Relaxed structures from a DFT study of P on Al's site in ScAl7N8 (Cm)

They can include metastable forms and reference structures, such as a clean host or a free molecule. Learned potentials proposed many of the starting structures, and made any amorphous part.

A periodic cell (Al55N64PSc8, charge -3, atomic moments summing to 0.6 μB), relaxed in r2SCAN:
128
Lattice="-10.0372 -6.3218 -0.0035 10.0372 -6.3218 0.0035 0.0141 -6.3218 10.9645" pbc="T T T"
N -2.935 -9.482 0.008
Al 0.038 -9.492 0.031
N -2.476 -6.311 0.047
Sc -0.164 -6.316 0.005
N 2.022 -6.311 0.012
Al 5.03 -6.306 0.047
N 6.997 -6.32 0.023
Sc -5.037 -3.23 0.021
N -2.93 -3.169 0.023
Al 0.051 -3.137 0.039
N 1.991 -3.138 0.015
Al -2.392 -7.918 0.944
Al 2.554 -7.882 0.942
Al -7.529 -7.842 0.936
Al 2.554 -4.75 0.942
Al -2.49 -11.041 0.951
N -0.606 -10.972 1.004
Al 2.525 -11.042 0.97
N -0.507 -8.052 1.04
Al 7.555 -7.919 0.958
N 4.445 -7.786 1.002
N 4.443 -4.798 0.989
Al -2.395 -4.719 0.965
N -0.497 -4.578 1.042
N -0.591 -1.65 0.997
N -5.675 -7.782 1.078
N -5.76 -4.535 1.209
Al -4.964 -7.827 2.749
Al 0.011 -14.225 2.76
Al -4.999 -11.064 2.756
N -3.082 -11.063 2.77
Al -0.002 -11.046 2.767
N 1.877 -11.049 2.799
Al 5.06 -11.047 2.777
N -8.125 -7.896 2.761
N -3.057 -7.87 2.754
Al 0.088 -7.929 2.768
N 1.989 -7.916 2.788
Al 5.036 -7.883 2.779
N 6.958 -7.892 2.774
N -3.05 -4.758 2.773
Al 0.087 -4.708 2.772
N 1.987 -4.718 2.788
Al 2.506 -12.626 3.643
Al -2.501 -9.466 3.639
N -0.627 -9.472 3.563
Al 7.54 -9.486 3.65
N -5.529 -9.42 3.628
N -5.645 -6.298 3.571
N 4.443 -6.305 3.626
N -0.614 -3.153 3.561
Al -2.494 -12.64 3.687
N -0.57 -12.641 3.68
Al -7.442 -9.451 3.657
Al 2.618 -9.503 3.667
N 4.529 -9.474 3.726
Al -2.395 -6.316 3.655
N -0.474 -6.319 3.678
Al 2.566 -6.318 3.674
Al -4.954 -9.399 5.441
N -2.993 -12.646 5.511
Al 0.024 -12.642 5.511
N 1.969 -12.646 5.498
N -7.978 -9.462 5.473
N -3.008 -9.456 5.491
Sc 0.012 -9.482 5.488
N 2.068 -9.501 5.49
Al 5.095 -9.544 5.51
N 7.048 -9.512 5.506
Sc 10.038 -9.486 5.494
Sc -4.975 -6.333 5.467
N -2.905 -6.33 5.481
Al 0.084 -6.329 5.532
N 2.04 -6.328 5.533
Sc -5.097 -12.663 5.67
N -5.587 -10.806 6.345
Al -2.476 -14.216 6.435
Al 2.561 -14.228 6.426
Al -2.482 -11.076 6.431
Al 2.567 -11.063 6.426
Al 7.602 -11.092 6.438
N 4.463 -8.157 6.445
Al -2.441 -7.887 6.439
N -0.587 -14.134 6.457
N -0.598 -11.15 6.457
Al -7.444 -11.021 6.451
N 4.449 -11.035 6.457
N -5.593 -7.957 6.469
Al 2.608 -7.953 6.473
N -0.567 -7.809 6.48
N -0.563 -4.848 6.474
Al -5 -10.978 8.115
N -3.056 -14.256 8.23
Al 0.04 -14.209 8.218
N 1.944 -14.213 8.228
Al -10.009 -11.078 8.235
Al 0.039 -11.086 8.216
N 1.935 -11.089 8.226
Al 5.048 -11.105 8.219
N 6.964 -11.067 8.239
N -8.141 -11.041 8.231
N -3.081 -11.045 8.243
Al -5 -7.934 8.242
N -3.08 -7.928 8.244
Al 0.032 -7.897 8.244
N 1.904 -7.928 8.249
N -5.753 -12.607 8.267
Al 5.036 -7.968 8.267
N -0.583 -12.647 8.96
N 4.362 -9.599 8.97
N -5.664 -9.488 9.012
N -0.642 -6.327 9.016
Al -2.439 -15.8 9.146
N -0.529 -15.804 9.145
Al 2.501 -15.808 9.128
Al -2.488 -12.658 9.15
Al 7.521 -12.653 9.134
Al -7.408 -12.643 9.075
Al 2.512 -9.499 9.118
N 4.489 -12.672 9.156
Al 2.556 -12.649 9.162
Al -2.44 -9.502 9.164
N -0.525 -9.495 9.154
P -5.177 -13.18 10.575
Sc -5.017 -15.697 10.886
N -8.011 -12.601 10.946
N 1.963 -15.783 10.964
Sc 10.022 -12.626 10.958

A periodic cell (Al27N32PSc4, charge -1, atomic moments summing to 0.6 μB), relaxed in r2SCAN:
64
Lattice="-5.0116 6.3218 5.4805 5.0116 6.3218 -5.4805 -5.0257 6.3218 -5.484" pbc="T T T"
Al 0.034 11.032 -8.185
N -0.66 9.491 -7.398
Al -2.538 9.484 -7.312
Al -2.461 12.629 -7.331
N -0.548 12.641 -7.309
Al -2.537 15.784 -7.332
P 0.003 6.777 -5.674
Sc 0.03 9.377 -5.5
N -3.075 9.497 -5.466
N 2.116 9.475 -5.469
Sc -5.01 12.638 -5.476
N -2.941 12.631 -5.493
Al -4.978 15.756 -5.455
N -3.059 15.76 -5.49
Al -5 9.507 -5.444
Al 2.643 7.898 -4.556
N -0.82 7.741 -4.49
Al -2.683 7.86 -4.535
N -5.608 10.998 -4.466
Al -2.465 11.06 -4.541
N -0.587 11.099 -4.53
Al -2.455 14.203 -4.55
N -5.607 14.281 -4.471
N -5.508 8.05 -4.442
N -5.518 17.185 -4.443
Al 0.009 4.749 -2.751
Al -0.016 7.84 -2.754
N 1.906 7.871 -2.773
Al 0.038 11.044 -2.778
N -3.092 4.714 -2.68
N 1.929 4.744 -2.734
Al -4.991 7.932 -2.685
N -3.101 7.914 -2.671
Al -5.017 11.047 -2.701
N -3.096 11.063 -2.707
N -3.067 14.216 -2.729
Al -4.987 14.259 -2.697
N -0.537 12.625 -2.042
N -0.635 6.307 -1.92
N -5.672 9.492 -1.918
Al -2.424 3.147 -1.82
N -0.516 3.145 -1.805
Al -2.518 6.308 -1.825
Al -2.449 9.483 -1.806
N -0.533 9.455 -1.846
Al -7.613 12.629 -1.803
Al -2.409 12.637 -1.842
N -5.702 12.665 -1.818
Al -5.001 6.304 0.027
N -3.044 6.311 0.028
Sc -5.023 9.545 0.023
N -2.927 9.479 0.016
N -8.098 12.612 0.002
N -2.39 12.594 0.019
Sc -0.192 12.61 0.002
Al -2.461 4.724 0.947
Al -7.552 11.069 0.943
N -5.592 7.812 0.958
Al -2.465 7.906 0.951
Al -2.371 11.015 0.961
N -5.716 11.071 1.056
N -3.085 4.721 2.74
Al -4.973 7.895 2.716
N -3.082 7.902 2.75

A periodic cell (Al27N32PSc4, charge -1, atomic moments summing to 0.6 μB), relaxed in r2SCAN:
64
Lattice="-5.0116 6.3218 5.4805 5.0116 6.3218 -5.4805 -5.0257 6.3218 -5.484" pbc="T T T"
Al 0.016 11.057 -8.202
N -0.65 9.496 -7.437
Al -2.517 9.456 -7.316
N -0.532 12.63 -7.264
Al -2.454 12.624 -7.237
P 0.17 6.687 -5.49
Al -4.944 9.368 -5.494
Sc -0.01 9.37 -5.506
N 2.053 9.45 -5.46
N -3.025 15.825 -5.454
Al -4.977 15.881 -5.474
N 1.96 6.359 -5.378
N -2.982 9.411 -5.443
N -3.002 12.622 -5.428
Sc -5.104 12.627 -5.227
N -5.606 10.763 -4.59
N -5.615 14.478 -4.554
Al -2.438 7.823 -4.498
N -5.565 7.911 -4.473
Al 2.596 7.942 -4.469
Al -2.466 11.046 -4.53
N -0.59 11.104 -4.516
Al -2.481 14.207 -4.534
N -5.616 17.36 -4.49
N -0.531 7.726 -4.295
Al -5.014 10.961 -2.843
Al -0.004 11.048 -2.756
Al -5.012 14.258 -2.776
N -3.084 4.731 -2.694
N 1.944 4.748 -2.662
Al -4.979 7.884 -2.698
N -3.061 7.884 -2.691
N 1.967 7.873 -2.66
N -3.096 11.02 -2.713
N -3.088 14.239 -2.724
Al 0.035 4.746 -2.621
Al 0.069 7.843 -2.555
N -5.749 12.598 -2.649
Al -7.434 12.619 -1.958
N -5.643 9.459 -1.937
Al -2.55 12.64 -1.851
N -0.67 12.616 -1.942
Al -2.442 3.143 -1.804
N -0.532 3.096 -1.804
Al -2.476 6.299 -1.779
N -0.595 6.294 -1.764
Al -7.519 9.488 -1.819
Al -2.448 9.474 -1.793
N -0.54 9.489 -1.811
N -7.872 12.628 -0.056
Sc -5.045 9.533 0.031
N -2.973 9.511 0.02
Sc -9.961 12.625 -0.045
Al -4.97 6.296 0.051
N -3.012 6.311 0.064
Al -2.443 4.686 0.969
N -5.612 7.791 0.968
Al -2.449 7.944 0.97
Al -2.486 11.046 1.004
Al -7.428 11.083 0.97
N -5.599 11.087 1.146
Al -5.018 7.865 2.726
N -3.135 4.695 2.752
N -3.132 7.908 2.754

A periodic cell (Al27N32PSc4), relaxed in r2SCAN:
64
Lattice="-5.0116 6.3218 5.4805 5.0116 6.3218 -5.4805 -5.0257 6.3218 -5.484" pbc="T T T"
Al 0.03 11.03 -8.179
N -0.639 9.475 -7.378
Al -2.526 9.5 -7.335
Al -2.453 12.647 -7.337
N -0.541 12.648 -7.319
Al -2.524 15.794 -7.327
N 2.684 6.348 -5.477
Sc -0.013 9.411 -5.462
Al -4.969 9.538 -5.455
N -3.036 9.513 -5.48
N 2.067 9.473 -5.474
Sc -5.015 12.648 -5.487
N -2.942 12.645 -5.498
Al -4.988 15.756 -5.463
N -3.061 15.771 -5.484
P -0.111 6.261 -5.395
N -0.717 7.661 -4.559
Al -2.631 7.868 -4.556
Al 2.673 7.931 -4.541
N -5.608 11.014 -4.464
Al -2.464 11.085 -4.54
N -0.58 11.121 -4.534
Al -2.47 14.21 -4.543
N -5.613 14.28 -4.463
N -5.495 17.205 -4.456
N -5.487 8.102 -4.445
Al 0 4.784 -2.756
N 1.918 4.764 -2.771
Al 0.017 7.851 -2.765
N 1.928 7.889 -2.764
Al 0.054 11.061 -2.774
N -3.093 4.721 -2.685
Al -4.968 7.943 -2.697
N -3.073 7.923 -2.699
Al -5.003 11.057 -2.693
N -3.088 11.076 -2.715
Al -5.006 14.233 -2.694
N -3.091 14.218 -2.715
N -0.527 12.644 -2.064
N -0.632 6.322 -1.941
N -5.645 9.495 -1.891
N -0.524 9.458 -1.864
Al -2.447 3.152 -1.819
N -0.526 3.182 -1.848
Al -2.518 6.322 -1.834
Al -2.441 9.496 -1.826
Al -7.6 12.647 -1.805
Al -2.403 12.649 -1.842
N -5.674 12.642 -1.68
Al -4.995 6.326 0.014
N -3.041 6.328 0.018
N -2.935 9.507 0.002
Sc -5.018 9.565 0.025
N -8.105 12.646 -0.01
Sc -0.19 12.656 -0.012
Al -2.467 4.733 0.942
N -5.594 7.852 0.945
Al -2.469 7.922 0.942
Al -7.694 11.086 0.933
Al -2.354 11.068 0.927
N -5.809 11.26 0.956
N -3.067 4.733 2.744
Al -4.961 7.908 2.706
N -3.071 7.917 2.743

A periodic cell (Al27N32PSc4, charge +2), relaxed in HSE06:
64
Lattice="-5.0116 6.3218 5.4805 5.0116 6.3218 -5.4805 -5.0257 6.3218 -5.484" pbc="T T T"
Al 0.02 11.055 -8.231
N -0.627 9.502 -7.406
Al -2.519 9.481 -7.322
Al -2.432 12.642 -7.305
N -0.518 12.642 -7.312
Al -2.519 15.803 -7.322
Sc -5.019 6.32 -5.483
N -2.975 6.32 -5.479
N 1.749 6.32 -5.462
Al -4.999 9.489 -5.456
N -3.021 9.469 -5.46
Sc -0.011 9.501 -5.494
N 2.044 9.496 -5.488
N -2.966 12.642 -5.488
Al -4.999 15.794 -5.456
N -3.021 15.816 -5.46
P 0.036 6.32 -5.44
N -0.516 7.657 -4.611
Al -2.499 7.868 -4.558
N -5.64 7.98 -4.519
Al 2.526 7.959 -4.522
N -5.602 10.985 -4.466
Al -2.472 11.082 -4.541
N -0.583 11.145 -4.49
Al -2.472 14.203 -4.541
N -5.602 14.299 -4.465
N -5.64 17.303 -4.519
N -3.065 4.729 -2.756
Al -4.991 7.908 -2.75
N -3.065 7.912 -2.756
Al 0.05 4.786 -2.725
N 1.937 4.753 -2.729
Al 0.05 7.854 -2.724
N 1.937 7.887 -2.729
Al -4.968 10.996 -2.718
N -3.084 11.044 -2.72
Al 0.025 11.085 -2.727
N -3.084 14.239 -2.72
Al -4.968 14.288 -2.718
N -0.63 6.32 -1.953
N -0.517 3.186 -1.854
N -5.639 9.461 -1.925
N -0.516 9.455 -1.854
Al -2.537 12.642 -1.881
N -0.661 12.642 -1.906
Al -2.437 3.172 -1.834
Al -2.519 6.32 -1.848
Al -2.436 9.468 -1.834
Al -7.486 12.642 -1.798
N -5.488 12.642 -1.601
Al -4.98 6.32 0.026
N -3.025 6.32 0.009
Sc -0.008 6.32 0
Sc -5.023 9.461 -0.013
N -2.967 9.466 -0.008
Al -7.511 11.094 0.923
N -5.528 11.306 0.869
Al -2.468 4.739 0.951
N -5.595 7.817 0.99
Al -2.468 7.901 0.95
Al -2.486 11.003 0.959
N -3.06 4.768 2.774
Al -4.987 7.878 2.753
N -3.06 7.873 2.774

A periodic cell (Al27N32PSc4, charge +1, net moment 1 μB), relaxed in HSE06:
64
Lattice="-5.0116 6.3218 5.4805 5.0116 6.3218 -5.4805 -5.0257 6.3218 -5.484" pbc="T T T"
Al 0.035 11.034 -8.195
N -0.627 9.482 -7.377
Al -2.521 9.492 -7.33
Al -2.444 12.642 -7.331
N -0.53 12.642 -7.317
Al -2.522 15.792 -7.329
N -3.088 6.32 -5.481
N 2.436 6.32 -5.464
Al -4.981 9.526 -5.458
N -3.036 9.502 -5.476
Sc -0.005 9.45 -5.471
N 2.059 9.479 -5.48
Sc -5.018 12.642 -5.488
N -2.953 12.642 -5.499
Al -4.981 15.758 -5.46
N -3.037 15.782 -5.475
P -0.138 6.32 -5.427
N -0.674 7.67 -4.582
Al -2.623 7.879 -4.554
Al 2.631 7.939 -4.534
N -5.528 8.062 -4.473
N -5.602 11.011 -4.463
Al -2.467 11.085 -4.539
N -0.579 11.125 -4.52
Al -2.467 14.199 -4.54
N -5.603 14.273 -4.463
N -5.528 17.222 -4.473
N 1.927 4.753 -2.755
N 1.928 7.887 -2.756
Al 0.044 11.067 -2.757
N -3.073 4.72 -2.714
Al 0.026 4.788 -2.747
Al -4.977 7.928 -2.714
N -3.073 7.919 -2.715
Al 0.026 7.853 -2.746
Al -4.99 11.024 -2.703
N -3.09 11.064 -2.717
N -3.09 14.22 -2.717
Al -4.99 14.259 -2.704
N -0.56 12.642 -2.007
N -0.518 3.186 -1.857
N -0.628 6.32 -1.946
N -5.64 9.48 -1.896
N -0.52 9.454 -1.858
Al -2.439 12.642 -1.858
Al -2.437 3.153 -1.826
Al -2.516 6.32 -1.839
Al -2.438 9.487 -1.826
Al -7.596 12.642 -1.803
N -5.624 12.642 -1.626
Al -4.989 6.32 0.019
N -3.033 6.32 0.014
Sc -5.017 9.512 0.01
N -2.954 9.483 0
Sc -0.184 12.642 -0.001
Al -2.464 4.732 0.944
Al -2.464 7.908 0.944
Al -2.381 11.023 0.947
Al -7.635 11.084 0.927
N -5.686 11.292 0.898
N -5.591 7.838 0.96
Al -4.967 7.896 2.723
N -3.064 4.741 2.753
N -3.064 7.9 2.753

A periodic cell (Al27N32PSc4), relaxed in HSE06:
64
Lattice="-5.0116 6.3218 5.4805 5.0116 6.3218 -5.4805 -5.0257 6.3218 -5.484" pbc="T T T"
Al 0.043 11.021 -8.178
N -0.631 9.47 -7.366
Al -2.525 9.494 -7.328
Al -2.453 12.64 -7.336
N -0.541 12.64 -7.319
Al -2.526 15.787 -7.335
Sc -0.007 9.407 -5.458
Al -4.989 9.533 -5.461
N -3.061 9.517 -5.483
N 2.068 9.458 -5.478
Sc -5.015 12.64 -5.486
N -2.95 12.643 -5.497
Al -4.971 15.749 -5.454
N -3.037 15.774 -5.48
P -0.111 6.378 -5.397
Al 2.659 7.897 -4.554
N -0.792 7.707 -4.536
Al -2.682 7.879 -4.549
N -5.491 8.078 -4.459
N -5.611 11.014 -4.465
Al -2.47 11.079 -4.541
N -0.581 11.109 -4.537
Al -2.465 14.201 -4.539
N -5.606 14.267 -4.466
N -5.484 17.19 -4.448
Al 0.015 4.794 -2.767
N 1.928 4.755 -2.764
Al -0.001 7.858 -2.759
N 1.918 7.88 -2.772
Al 0.05 11.059 -2.774
N -3.073 4.72 -2.7
Al -4.982 7.937 -2.699
N -3.092 7.922 -2.686
Al -5.009 11.054 -2.693
N -3.092 11.07 -2.714
Al -5.005 14.231 -2.693
N -3.088 14.212 -2.714
N -0.522 12.643 -2.057
N -0.524 3.186 -1.863
N -0.628 6.322 -1.935
N -5.648 9.491 -1.892
Al -2.441 3.148 -1.826
Al -2.518 6.321 -1.835
Al -2.446 9.492 -1.818
N -0.525 9.461 -1.849
Al -7.599 12.641 -1.803
Al -2.401 12.638 -1.84
N -5.673 12.646 -1.67
Al -4.997 6.318 0.015
N -3.042 6.316 0.017
N -2.951 9.494 0.007
Sc -5.025 9.551 0.016
N -8.115 12.641 -0.009
N -2.318 12.618 0.003
Sc -0.193 12.632 -0.012
Al -2.47 4.721 0.942
N -5.589 7.849 0.945
Al -2.468 7.912 0.942
Al -2.338 11.035 0.939
Al -7.645 11.097 0.923
N -5.727 11.298 0.914
N -3.07 4.727 2.743
Al -4.958 7.903 2.707
N -3.065 7.911 2.745

A periodic cell (Al27N32PSc4, charge -1, net moment 1 μB), relaxed in HSE06:
64
Lattice="-5.0116 6.3218 5.4805 5.0116 6.3218 -5.4805 -5.0257 6.3218 -5.484" pbc="T T T"
Al -0.007 11.038 -8.166
N -0.639 9.462 -7.388
Al -2.518 9.469 -7.339
Al -2.469 12.647 -7.315
N -0.565 12.652 -7.302
Al -2.53 15.814 -7.341
Sc -0.052 9.352 -5.469
N 2.017 9.447 -5.477
Al -4.971 9.478 -5.465
N -3.029 9.478 -5.482
N -2.969 12.642 -5.486
Al -5.003 15.813 -5.491
N -3.07 15.792 -5.497
Sc -5.047 12.651 -5.4
P -0.011 6.19 -4.893
Al -2.465 11.069 -4.558
N -0.58 11.094 -4.573
Al -2.472 14.223 -4.565
N -5.643 14.37 -4.553
Al -2.634 7.844 -4.54
Al 2.653 7.923 -4.54
N -5.63 10.931 -4.548
N -5.509 17.264 -4.462
N -0.737 7.682 -4.416
N -5.498 8.045 -4.444
Al -5.026 11.069 -2.771
N -3.094 11.054 -2.757
Al 0.033 11.064 -2.801
Al -5.026 14.235 -2.783
N -3.092 14.25 -2.763
N -3.139 4.732 -2.654
N 1.936 4.746 -2.73
Al -4.994 7.939 -2.686
N -3.099 7.912 -2.68
Al 0.021 7.857 -2.68
N 1.932 7.892 -2.742
Al 0.018 4.762 -2.64
N -0.575 12.64 -2.099
N -5.665 12.656 -2.137
N -5.655 9.51 -1.905
N -0.546 9.492 -1.852
Al -7.486 12.644 -1.868
Al -2.462 12.655 -1.891
Al -2.463 3.146 -1.82
N -0.537 3.135 -1.812
Al -2.526 6.32 -1.805
N -0.631 6.321 -1.845
Al -2.465 9.507 -1.831
Sc -0.202 12.659 -0.066
Al -5.002 6.323 0.014
N -3.056 6.332 0.035
N -2.994 9.548 -0.003
Sc -5.068 9.612 0.014
N -8.08 12.633 -0.045
N -2.386 12.687 -0.047
Al -2.484 4.709 0.931
N -5.594 7.873 0.908
Al -2.49 7.956 0.933
Al -2.389 11.101 0.929
Al -7.726 11.084 0.961
N -5.87 11.157 1.172
N -3.099 4.722 2.724
Al -4.983 7.9 2.685
N -3.105 7.925 2.727

A periodic cell (Al27N32PSc4, charge -2), relaxed in HSE06:
64
Lattice="-5.0116 6.3218 5.4805 5.0116 6.3218 -5.4805 -5.0257 6.3218 -5.484" pbc="T T T"
Al 0.044 11.018 -8.151
N -0.638 9.447 -7.386
Al -2.523 9.47 -7.331
Al -2.446 12.637 -7.287
N -0.546 12.618 -7.28
Sc -0.04 9.267 -5.467
N 2.048 9.401 -5.477
N -3.086 9.493 -5.499
N -2.953 12.635 -5.459
Al -4.936 15.818 -5.45
N -2.992 15.826 -5.45
Sc -5.04 12.622 -5.348
P 0.091 6.608 -4.764
N -5.637 10.875 -4.559
Al -2.443 11.04 -4.562
N -0.557 11.063 -4.574
Al 2.593 7.823 -4.533
Al -2.717 7.895 -4.497
N -5.511 8.001 -4.459
Al -2.442 14.217 -4.549
N -5.606 14.374 -4.544
N -5.474 17.246 -4.425
N -0.914 7.917 -4.185
Al -5.008 11.028 -2.796
N -3.069 11.018 -2.761
Al 0.036 11.043 -2.789
Al -5.01 14.212 -2.763
N -3.075 14.23 -2.75
N -3.069 4.736 -2.682
N 1.968 4.751 -2.725
Al 0.056 4.857 -2.723
Al -5.032 7.919 -2.67
N 2 7.913 -2.668
Al 0.066 7.837 -2.624
N -3.163 7.901 -2.623
N -5.672 12.611 -2.253
N -0.567 12.643 -2.102
N -0.526 3.167 -1.88
N -5.629 9.507 -1.892
Al -7.46 12.641 -1.878
Al -2.458 12.619 -1.887
Al -2.439 3.138 -1.827
Al -2.512 6.324 -1.782
N -0.63 6.313 -1.777
Al -7.502 9.507 -1.828
Al -2.432 9.475 -1.812
N -0.506 9.507 -1.774
Sc -0.19 12.616 -0.064
Al 0.015 3.132 -0.027
Al -4.985 6.303 0.035
N -2.968 9.508 0.014
Sc -5.037 9.636 0.024
N -2.38 12.558 -0.048
N -8.063 12.671 -0.049
N -3.042 6.301 0.061
Al -2.479 4.666 0.946
N -5.572 7.87 0.907
Al -2.458 7.929 0.943
Al -7.573 11.156 0.937
Al -2.333 11.024 0.958
N -5.681 11.339 1.01
N -3.097 4.709 2.74
Al -4.968 7.903 2.679
N -3.09 7.922 2.728

A periodic cell (Al27N32PSc4, charge -3, net moment 1 μB), relaxed in HSE06:
64
Lattice="-5.0116 6.3218 5.4805 5.0116 6.3218 -5.4805 -5.0257 6.3218 -5.484" pbc="T T T"
Al 0.005 11.023 -8.126
N -0.689 9.449 -7.405
Al -2.551 9.459 -7.313
Al -2.47 12.633 -7.289
N -0.572 12.633 -7.28
Al -2.551 15.808 -7.313
Sc 0.001 9.223 -5.47
N 2.09 9.425 -5.45
N -3.075 9.475 -5.483
N -2.942 12.633 -5.462
N -3.075 15.792 -5.483
N 2.609 6.312 -5.395
Al -4.981 9.455 -5.435
Sc -5.011 12.633 -5.389
Al -4.981 15.811 -5.435
Al -2.41 11.025 -4.576
N -0.539 11.086 -4.586
Al -2.41 14.241 -4.576
Al -2.569 7.867 -4.483
Al 2.649 7.908 -4.487
N -5.621 10.925 -4.527
N -5.621 14.342 -4.527
N -5.498 8.019 -4.409
N -5.498 17.248 -4.408
N -0.814 8.03 -4.21
Al -4.993 10.996 -2.765
N -3.049 11.008 -2.785
Al -0.009 11.04 -2.797
Al -4.993 14.271 -2.765
N -3.049 14.259 -2.786
Al -0.001 4.737 -2.653
N 1.926 4.747 -2.701
Al -0.001 7.886 -2.653
N 1.926 7.876 -2.701
N -3.135 4.729 -2.611
Al -5.006 7.922 -2.645
N -3.135 7.895 -2.611
N -5.782 12.633 -2.25
N -0.596 12.633 -2.05
N -5.7 9.496 -1.924
Al -7.615 12.633 -1.86
Al -2.428 3.145 -1.806
N -0.526 3.103 -1.751
Al -2.501 6.312 -1.786
N -0.608 6.312 -1.817
Al -2.428 9.478 -1.806
N -0.526 9.52 -1.751
Al -2.505 12.633 -1.827
P -4.769 12.633 -0.758
Al -4.981 6.311 0.03
N -2.921 9.52 0.03
Sc -5.011 9.721 0.011
N -8.058 12.633 -0.012
Sc -0.189 12.633 -0.013
N -3.028 6.311 0.056
Al -2.479 4.688 0.946
N -5.55 7.859 0.894
Al -2.479 7.934 0.946
Al -2.362 11.037 0.994
Al -7.581 11.078 0.997
N -5.826 10.914 1.271
N -3.135 4.71 2.733
Al -5.021 7.905 2.683
N -3.135 7.913 2.732

A periodic cell (Al27N32PSc4, charge -4), relaxed in HSE06:
64
Lattice="-5.0116 6.3218 5.4805 5.0116 6.3218 -5.4805 -5.0257 6.3218 -5.484" pbc="T T T"
Al 0.025 11.097 -8.206
N -0.67 9.592 -7.479
Al -2.508 9.453 -7.319
Al -2.485 12.621 -7.253
N -0.564 12.658 -7.271
Al -2.528 15.798 -7.318
Sc -0.06 9.285 -5.563
Al -4.928 9.351 -5.476
N -2.998 9.421 -5.454
N -3.048 15.78 -5.488
Al -4.962 15.859 -5.502
N -3.161 6.232 -5.403
N 2.52 6.295 -5.433
N 2.023 9.427 -5.449
N -2.989 12.615 -5.426
Sc -5.096 12.639 -5.179
N -5.611 10.757 -4.632
N -0.574 11.07 -4.559
N -5.622 14.485 -4.574
Al -2.523 7.765 -4.528
Al 2.604 7.884 -4.511
Al -2.446 11.031 -4.535
Al -2.445 14.216 -4.545
N -5.538 17.277 -4.469
N -0.665 7.713 -4.351
N -5.535 7.973 -4.411
Al -5.02 10.953 -2.87
N -5.745 12.597 -2.883
Al 0.03 11.048 -2.795
N -3.07 14.257 -2.755
N 1.92 4.746 -2.681
Al 0.022 7.803 -2.66
Al -4.982 7.913 -2.672
N -3.08 7.886 -2.65
N 1.935 7.858 -2.694
N -3.1 11.007 -2.732
Al -5.03 14.295 -2.74
N -3.116 4.731 -2.611
Al -0.001 4.712 -2.605
N -0.651 12.607 -2.08
N -5.668 9.485 -1.926
N -0.525 3.04 -1.756
Al -2.436 3.132 -1.79
Al -2.469 6.299 -1.768
Al -2.445 9.473 -1.792
N -0.537 9.482 -1.848
Al -2.56 12.641 -1.817
Al -7.339 12.676 -1.802
N -0.591 6.288 -1.743
P -5.382 13.164 -0.508
Sc -0.212 12.639 -0.066
Al -4.972 6.283 0.036
N -2.967 9.508 0.025
Sc -5.05 9.62 0.043
N -3.017 6.302 0.071
N -5.575 7.804 0.911
Al -2.442 4.671 0.981
Al -2.442 7.934 0.984
Al -2.4 11.044 0.981
Al -7.55 11.057 1.01
N -5.79 10.854 1.298
Al -5 7.858 2.69
N -3.101 4.71 2.771
N -3.118 7.911 2.759

A periodic cell (Al27N32PSc4, charge +2), relaxed in DD-RSH-CAM:
64
Lattice="-5.0116 6.3218 5.4805 5.0116 6.3218 -5.4805 -5.0257 6.3218 -5.484" pbc="T T T"
Al 0.019 11.054 -8.231
N -0.628 9.501 -7.408
Al -2.519 9.48 -7.322
Al -2.429 12.642 -7.305
N -0.518 12.642 -7.312
N -2.976 6.32 -5.479
N 1.745 6.32 -5.462
Al -5 9.488 -5.454
N -3.02 9.467 -5.46
Sc -0.009 9.5 -5.497
N 2.047 9.496 -5.488
N -2.964 12.642 -5.487
Al -5 15.796 -5.454
N -3.02 15.817 -5.46
P 0.035 6.32 -5.439
N -0.515 7.654 -4.612
Al -2.499 7.865 -4.558
N -5.642 7.98 -4.518
Al 2.526 7.962 -4.52
N -5.602 10.984 -4.465
Al -2.469 11.082 -4.541
N -0.583 11.144 -4.491
Al -2.469 14.203 -4.541
N -5.602 14.3 -4.465
N -5.642 17.304 -4.518
N -3.066 4.73 -2.756
Al -4.992 7.909 -2.75
N -3.065 7.911 -2.757
Al 0.051 4.789 -2.724
N 1.936 4.752 -2.728
Al 0.051 7.852 -2.724
N 1.937 7.888 -2.728
Al -4.967 10.992 -2.72
N -3.084 11.043 -2.721
Al 0.023 11.086 -2.729
N -3.084 14.24 -2.721
Al -4.967 14.292 -2.72
N -0.63 6.32 -1.952
N -0.518 3.187 -1.854
N -5.639 9.461 -1.927
N -0.517 9.454 -1.854
Al -2.539 12.642 -1.884
N -0.664 12.642 -1.907
Al -2.436 3.173 -1.834
Al -2.517 6.32 -1.848
Al -7.53 9.483 -1.842
Al -2.435 9.467 -1.834
Al -7.487 12.642 -1.796
N -5.489 12.642 -1.597
Al -4.981 6.32 0.029
N -3.023 6.32 0.01
Sc -0.007 6.32 0.002
Sc -5.021 9.463 -0.016
N -2.965 9.466 -0.008
Sc -10.032 12.642 -0.004
Al -7.51 11.097 0.923
N -5.527 11.309 0.868
Al -2.466 4.738 0.952
N -5.595 7.818 0.99
Al -2.466 7.902 0.952
Al -2.486 11 0.961
N -3.062 4.769 2.775
Al -4.989 7.877 2.751
N -3.062 7.872 2.774
